Relaxed structures: Fm-3m Ni(110) on F-43m GaSb(110)

3 cells of Ni(110) on 1 of GaSb(110), with [1-1-2] along [1-10]; the film is strained by +1.7% and +1.7% in the plane and −1.8% along its normal. The learned potential PET-MAD placed the film on the substrate, for up to three pairs of terminations. DFT then relaxed up to 6 Å on each side of the interface, with the rest of the substrate held and the rest of the film rigid, and the same atoms of each slab alone.

The strained slab of Fm-3m Ni(110) alone (Ni30), relaxed in r2SCAN+rVV10:
30
Lattice="4.3202 0 0 0 6.1097 0 0 0 24" pbc="T T F"
Ni 4.033 1.631 6.641
Ni 1.153 3.667 6.641
Ni 2.593 5.704 6.641
Ni 1.874 1.629 7.732
Ni 3.314 3.666 7.732
Ni 0.434 5.703 7.732
Ni 4.032 1.631 8.963
Ni 1.152 3.668 8.963
Ni 2.592 5.704 8.963
Ni 1.873 1.631 10.183
Ni 3.313 3.668 10.183
Ni 0.433 5.704 10.183
Ni 4.034 1.63 11.391
Ni 1.154 3.667 11.391
Ni 2.594 5.703 11.391
Ni 1.873 1.632 12.602
Ni 3.313 3.668 12.602
Ni 0.433 5.705 12.602
Ni 4.033 1.632 13.806
Ni 1.153 3.668 13.806
Ni 2.593 5.705 13.806
Ni 1.873 1.632 15.009
Ni 3.313 3.668 15.009
Ni 0.433 5.705 15.009
Ni 4.033 1.632 16.213
Ni 1.153 3.668 16.213
Ni 2.593 5.705 16.213
Ni 1.873 1.632 17.417
Ni 3.313 3.668 17.417
Ni 0.433 5.705 17.417
